Relaxed surfaces of MoC3Re4 (P-6m2)

Miller indices refer to the conventional cell with roughly a = 2.9 Å, c = 12.7 Å. A slab's termination, or an adsorbate's site, needn't be the most stable one. Unless it was free, the lattice is the bulk crystal's, which may come from another functional.

A (10-10) slab (15 C, 5 Mo and 20 Re atoms), relaxed in r2SCAN with the first 16 atoms held:
40
Lattice="2.857 0 0 0 12.696 0 0 0 25.3017" pbc="T T F"
C 1.428 1.449 10.589
Re 1.428 4.954 10.589
Re 1.428 7.742 10.589
C 1.428 11.247 10.589
Mo 1.428 0 12.238
Re 1.428 2.815 12.238
C 1.428 6.348 12.238
Re 1.428 9.881 12.238
C 0 1.449 13.063
Re 0 4.954 13.063
Re 0 7.742 13.063
C 0 11.247 13.063
Mo 0 0 14.713
Re 0 2.815 14.713
C 0 6.348 14.713
Re 0 9.881 14.713
Mo 1.428 0 7.305
Re 1.428 2.821 7.419
Re 1.428 9.875 7.419
C 1.428 6.348 7.507
C 0 1.42 8.053
Re 0 4.978 8.115
Re 0 7.718 8.115
C 0 11.276 8.053
Mo 0 0 9.735
Re 0 2.804 9.743
Re 0 9.892 9.743
C 0 6.348 9.808
C 1.428 1.429 15.519
C 1.428 11.267 15.519
Re 1.428 4.961 15.55
Re 1.428 7.735 15.55
Re 1.428 2.775 17.173
Re 1.428 9.921 17.173
Mo 1.428 0 17.269
C 1.428 6.348 17.278
C 0 1.495 17.841
C 0 11.201 17.841
Re 0 4.951 17.862
Re 0 7.745 17.862

A (0001) slab (6 C, 2 Mo and 8 Re atoms), relaxed in r2SCAN:
16
Lattice="2.857 0 0 0 4.9485 0 0 0 27.276" pbc="T T F"
C 1.428 4.211 7.64
Re 0 3.258 8.635
Re 1.428 0.853 8.731
Re 0 1.619 10.832
Re 1.428 4.13 10.818
C 1.428 0.81 12.189
C 0 3.286 12.181
Mo 0 1.627 13.646
Mo 1.428 4.101 13.63
C 1.428 0.812 15.095
C 0 3.284 15.087
Re 1.428 4.093 16.444
Re 0 1.656 16.458
Re 0 3.327 18.545
Re 1.428 0.783 18.641
C 0 1.737 19.636

A (10-11) slab (15 C, 5 Mo and 20 Re atoms), relaxed in r2SCAN with the first 14 atoms held:
40
Lattice="2.857 0 0 1.4285 12.9348 0 0 0 26.5951" pbc="T T F"
Re 1.428 1.659 11.471
C 1.428 10.25 11.465
C 2.857 0.16 12.02
C 1.428 5.126 12.147
Re 2.857 3.6 12.69
Re 1.428 8.594 12.823
Re 2.857 6.337 13.223
Mo 1.428 11.357 13.361
Re 2.857 1.186 13.9
C 2.857 9.777 13.894
C 2.857 12.622 14.448
C 2.857 4.653 14.576
Re 1.428 3.127 15.118
Re 2.857 8.12 15.251
C 1.428 5.931 7.532
Re 2.856 4.587 7.937
Re 1.429 9.48 8.083
Re 2.856 7.288 8.373
Mo 1.429 12.303 8.529
C 2.857 10.75 8.973
Re 2.858 2.161 9.096
C 1.429 0.646 9.494
C 2.857 5.542 9.765
Re 1.428 4.057 10.304
Re 2.857 9.077 10.376
Re 1.428 6.812 10.785
Mo 2.857 11.836 10.899
Re 1.428 5.857 15.666
Mo 2.857 10.881 15.815
Re 1.429 0.728 16.296
C 1.428 9.331 16.32
C 1.429 12.177 16.861
C 1.429 4.155 17.095
Re 2.857 2.634 17.497
Re 1.429 7.678 17.673
Re 2.857 5.41 17.949
Mo 1.43 10.382 18.298
C 2.857 8.854 18.571
Re 2.858 0.216 18.658
C 2.858 11.853 19.117

A (20-21) slab (27 C, 9 Mo and 36 Re atoms), relaxed in r2SCAN with the first 28 atoms held:
72
Lattice="2.857 0 0 1.4285 25.5123 0 0 0 26.0073" pbc="T T F"
C 1.428 10.794 11.049
C 2.857 18.634 10.984
C 1.428 13.679 11.33
Re 2.857 22.15 11.326
Mo 2.857 24.952 11.599
Re 1.428 17.167 11.67
Re 1.428 2.242 11.873
Re 1.428 19.942 11.94
C 1.428 5.758 12.215
C 1.428 23.43 12.28
C 2.857 0.802 12.561
Re 1.428 9.274 12.558
Mo 1.428 12.076 12.831
Re 2.857 4.291 12.901
Re 1.428 14.878 13.104
Re 2.857 7.066 13.171
C 1.428 18.394 13.446
C 2.857 10.554 13.511
C 2.857 13.439 13.792
Re 1.428 21.91 13.789
Re 2.857 16.927 14.132
Mo 1.428 24.712 14.062
Re 2.857 2.002 14.335
Re 2.857 19.702 14.402
C 2.857 5.518 14.678
C 2.857 23.19 14.742
C 1.428 0.562 15.023
Re 2.857 9.034 15.02
C 1.428 6.117 7.542
Re 1.428 9.704 7.764
Mo 1.428 12.547 7.921
Re 2.857 4.819 8.077
Re 2.857 7.549 8.251
Re 1.428 15.338 8.306
C 2.857 11.058 8.521
C 1.428 18.857 8.73
C 2.857 13.89 8.809
Re 1.428 22.38 8.991
Re 2.857 17.44 9.201
Mo 1.428 25.192 9.176
Re 2.857 2.51 9.461
Re 2.857 20.169 9.474
C 2.857 5.942 9.804
C 2.857 23.696 9.784
C 1.428 1.044 10.01
Re 2.857 9.516 10.079
Mo 2.857 12.31 10.339
Re 1.428 4.514 10.484
Re 2.857 15.105 10.616
Re 1.428 7.301 10.701
Mo 2.857 11.839 15.318
Re 1.428 4.061 15.382
Re 2.857 14.654 15.53
Re 1.428 6.826 15.648
C 1.428 10.346 15.967
C 2.857 18.139 15.985
C 1.428 13.226 16.237
Re 2.857 21.695 16.246
Re 1.428 16.662 16.542
Mo 2.857 24.455 16.617
Re 1.428 19.457 16.728
Re 1.428 1.722 16.792
C 1.428 22.914 17.033
C 1.428 5.275 17.246
C 2.857 0.382 17.33
Re 1.428 8.834 17.473
Re 2.857 3.83 17.678
Mo 1.428 11.581 17.836
Re 2.857 6.621 17.947
Re 1.428 14.368 17.933
C 2.857 10.092 18.257
C 2.857 13.121 18.518

A (10-12) slab (15 C, 5 Mo and 20 Re atoms), relaxed in r2SCAN with the first 16 atoms held:
40
Lattice="2.857 0 0 0 13.6263 0 0 0 25.0959" pbc="T T F"
Re 1.428 0.527 10.618
Re 1.428 5.716 10.87
Re 0 8.008 10.878
C 0 12.58 10.89
C 1.428 3.818 11.901
Mo 0 10.631 11.901
C 1.428 8.981 12.143
Re 0 2.22 12.163
Re 0 13.254 12.923
Re 0 4.817 13.175
Re 1.428 7.109 13.183
C 1.428 11.682 13.195
C 0 2.92 14.206
Mo 1.428 9.733 14.206
C 0 8.083 14.448
Re 1.428 1.321 14.468
Mo 0 12.331 7.334
C 1.428 5.471 7.506
C 1.428 10.813 7.619
Re 0 4.062 7.667
Re 0 1.427 8.377
C 1.428 13.492 8.49
Re 0 6.651 8.572
Re 1.428 8.935 8.605
C 0 4.657 9.631
Mo 1.428 11.547 9.58
C 0 9.876 9.847
Re 1.428 3.093 9.893
Re 1.428 12.372 15.192
Re 1.428 3.93 15.49
Re 0 6.231 15.458
C 0 10.805 15.478
C 1.428 1.963 16.64
Mo 0 8.794 16.575
Re 0 0.42 16.714
C 1.428 7.137 16.779
Re 0 11.448 17.418
C 1.428 10.07 17.619
Re 0 3.126 17.659
Re 1.428 5.284 17.658

A (20-23) slab (27 C, 9 Mo and 36 Re atoms), relaxed in r2SCAN with the first 32 atoms held:
72
Lattice="2.857 0 0 1.4285 26.4547 0 0 0 26.0675" pbc="T T F"
C 1.428 9.638 10.84
Re 1.428 21.438 10.852
C 1.428 4.473 11.049
Re 2.857 19.154 11.044
Re 2.857 13.963 11.245
Re 2.857 2.904 11.449
Mo 1.428 24.141 11.642
C 1.428 12.42 11.653
Re 1.428 7.864 12.04
C 2.857 22.518 12.027
Re 2.857 5.58 12.231
C 2.857 17.353 12.236
Re 2.857 0.388 12.432
Re 1.428 15.784 12.636
Mo 1.428 10.566 12.83
C 2.857 25.3 12.84
C 2.857 8.944 13.215
Re 2.857 20.744 13.227
C 2.857 3.779 13.423
Re 1.428 18.46 13.419
Re 1.428 13.269 13.62
Re 1.428 2.21 13.824
C 2.857 11.726 14.028
Mo 2.857 23.446 14.017
Re 2.857 7.17 14.415
C 1.428 21.824 14.402
Re 1.428 4.886 14.606
C 1.428 16.659 14.611
Re 2.857 26.149 14.807
Re 2.857 15.09 15.011
Mo 2.857 9.872 15.204
C 1.428 24.606 15.215
Re 1.429 9.082 7.394
Re 2.857 6.956 7.644
C 2.857 18.578 7.727
Re 1.428 17.2 8.002
Mo 1.429 11.914 8.102
C 2.857 10.333 8.371
Re 2.857 22.068 8.6
C 2.857 5.142 8.664
Re 1.429 19.854 8.689
Re 1.428 14.67 8.924
Re 1.429 3.649 9.16
C 2.857 13.124 9.173
Mo 2.857 24.829 9.306
C 1.429 23.239 9.613
Re 2.857 8.54 9.66
Re 1.428 6.276 9.903
C 1.428 17.986 9.906
Re 1.429 1.11 10.098
Re 2.857 16.454 10.305
Mo 2.857 11.253 10.417
C 1.428 26.018 10.375
C 1.428 8.287 15.584
Re 1.429 20.046 15.607
Re 2.857 17.725 15.778
C 1.429 3.052 15.88
Re 2.857 12.605 15.957
Re 2.857 1.496 16.153
C 1.428 11.078 16.384
Mo 1.429 22.693 16.46
C 2.857 21.141 16.594
Re 2.857 4.224 16.844
Re 1.428 6.505 16.776
C 2.857 15.944 16.924
Re 1.429 25.415 17.093
Re 1.429 14.461 17.281
C 2.857 24.075 17.425
Mo 1.429 9.142 17.642
C 2.857 7.602 17.78
Re 1.429 11.867 18.27
C 2.857 10.541 18.602

A (10-13) slab (15 C, 5 Mo and 20 Re atoms), relaxed in r2SCAN with the first 15 atoms held:
40
Lattice="2.857 0 0 1.4285 14.7066 0 0 0 24.5867" pbc="T T F"
C 2.857 1.318 10.513
Re 2.857 14.404 10.522
C 1.428 10.13 10.889
Re 2.857 11.726 10.866
C 2.857 6.379 11.562
Mo 1.428 8.046 11.581
Re 1.428 2.105 11.929
Re 2.857 4.367 12.296
C 1.428 0.069 12.649
Re 1.428 13.156 12.658
C 2.857 8.881 13.025
Re 1.428 10.477 13.002
C 1.428 5.13 13.698
Mo 2.857 6.798 13.717
Re 2.857 0.856 14.065
Mo 1.428 10.426 7.334
C 2.857 8.88 7.376
Re 1.428 4.621 7.818
Re 2.857 6.855 8.045
C 1.428 2.586 8.336
Re 2.857 0.985 8.476
C 2.857 11.408 8.652
Re 1.428 12.975 8.788
C 1.428 7.633 9.43
Mo 2.857 9.308 9.429
Re 2.857 3.357 9.816
Re 1.428 5.618 10.135
Re 1.428 3.134 14.41
Re 2.857 11.926 14.777
C 1.428 13.54 14.778
C 1.428 7.681 15.15
Re 2.857 9.272 15.105
C 2.857 3.816 15.876
Mo 1.428 5.492 15.914
Re 2.857 14.319 16.176
Re 2.857 1.819 16.402
Re 1.428 10.769 16.828
C 2.857 12.289 16.845
C 2.857 6.606 17.137
Re 1.428 7.988 17.165

A (10-14) slab (18 C, 6 Mo and 24 Re atoms), relaxed in r2SCAN with the first 16 atoms held:
48
Lattice="2.857 0 0 0 16.0977 0 0 0 25.0012" pbc="T T F"
Re 0 2.05 11.193
C 0 10.142 11.227
C 1.428 6.335 11.396
Re 1.428 11.727 11.416
Re 1.428 14.427 11.43
Mo 0 7.985 11.637
C 0 16.034 11.637
Re 1.428 4.243 11.857
Re 1.428 0.528 13.144
C 1.428 8.621 13.178
C 0 4.814 13.348
Re 0 10.205 13.368
Re 0 12.906 13.381
Mo 1.428 6.464 13.588
C 1.428 14.513 13.588
Re 0 2.722 13.808
C 0 13.296 7.376
Re 0 5.093 7.45
C 1.428 9.475 7.55
Re 1.428 1.401 7.6
Re 1.428 14.704 7.575
C 0 2.994 7.688
Mo 0 11.008 7.703
Re 1.428 7.295 7.96
Re 1.428 3.572 9.27
C 1.428 11.649 9.262
C 0 7.87 9.427
Re 0 13.232 9.462
Re 0 15.926 9.491
C 1.428 1.426 9.638
Mo 1.428 9.53 9.651
Re 0 5.775 9.876
Re 0 15.099 15.127
C 0 7.117 15.175
C 1.428 3.294 15.334
Re 1.428 8.698 15.319
Re 1.428 11.388 15.331
Mo 0 4.937 15.543
C 0 12.998 15.55
Re 1.428 1.222 15.756
Re 1.428 13.595 17.031
C 1.428 5.546 17.108
Re 0 7.113 17.198
Re 0 9.962 17.213
C 0 1.721 17.299
Mo 1.428 3.386 17.448
C 1.428 11.468 17.422
Re 0 15.761 17.561
